Ni6CuAgSnPb11 (Pm)

Ni6CuAgSnPb11 was built from Ni3AuSn6 (R-3m; itself a constructed crystal) by replacing 91.7% of the Sn by Pb in an ordered pattern, then replacing Au by Cu, then replacing 50% of the Cu by Ag in an ordered pattern.

How was it computed?
We optimised the atoms and lattice with plane-wave r2SCAN, keeping the symmetry. For comparison we relaxed it with the hybrid HSE06.

Computing times, on virtual CPUs of a shared AMD EPYC server
Method | k-points | One run
r2SCAN | 8×5×3 | 2.8 min on 4 CPUs
r2SCAN (second run) | 8×5×3 | 1.8 min on 4 CPUs
HSE06 | 8×5×3 | 2.6 min on 16 CPUs
HISS | 8×5×3 | 2.8 min on 16 CPUs
One run is the wall time to compute the 20-atom cell from scratch, at fixed geometry with those k-points, plus any analysis of its bands, orbitals and charges, which differs between methods.

The properties listed below are for a state with no moment on Ni. HSE06 tends to make a metal's bands too wide and its moments too large, so a GGA is often nearer to measurement. The density of states is a broadened average over interpolated bands, and can be 20% or more from the value at the Fermi level itself. The k-mesh alone can make changes of about 3% in the density of states, so its trend here is hardly resolved.

Where are the atoms?
The crystal is monoclinic (Pm). Its primitive cell in POSCAR format:
Ni6CuAgSnPb11
1.0
-2.198 -3.807 0
-6.6896 3.8622 -0.03
2.1871 -1.2627 -12.9036
Ni Pb Sn Ag Cu
6 11 1 1 1
Direct
0 0.0073 0.9931
0.5 0.4889 0.9961
0.5 0.0705 0.7041
0 0.5756 0.7062
0 0.425 0.2949
0.5 0.9324 0.3043
0 0.9304 0.778
0.5 0.4218 0.7697
0.5 0.5788 0.2303
0 0.0697 0.2243
0 0.8068 0.3964
0.5 0.2854 0.3889
0.5 0.7165 0.6116
0 0.1926 0.6057
0 0.6373 0.92
0 0.3571 0.079
0.5 0.8569 0.0739
0.5 0.146 0.9203
0 0.4997 0.5007
0.5 0.0012 0.5024

What does the calculation predict?
Formation energy (eV/atom): r2SCAN gives 0.098, HSE06 gives 0.065
Volume per atom (Å³): r2SCAN gives 21.92, HSE06 gives 21.84
Density of states within 0.4 eV of E_F (states/eV per atom): r2SCAN gives 0.49, HSE06 gives 0.40

It has no band gap in r2SCAN, and the states at the Fermi level are mainly Pb p and Ni d. It has none in HSE06 or HISS either.

What is known of its stability?
At 0 K, the machine-learned potential SevenNet-0 finds no imaginary vibration in a supercell of 40 atoms. In r2SCAN it is unstable against its elements.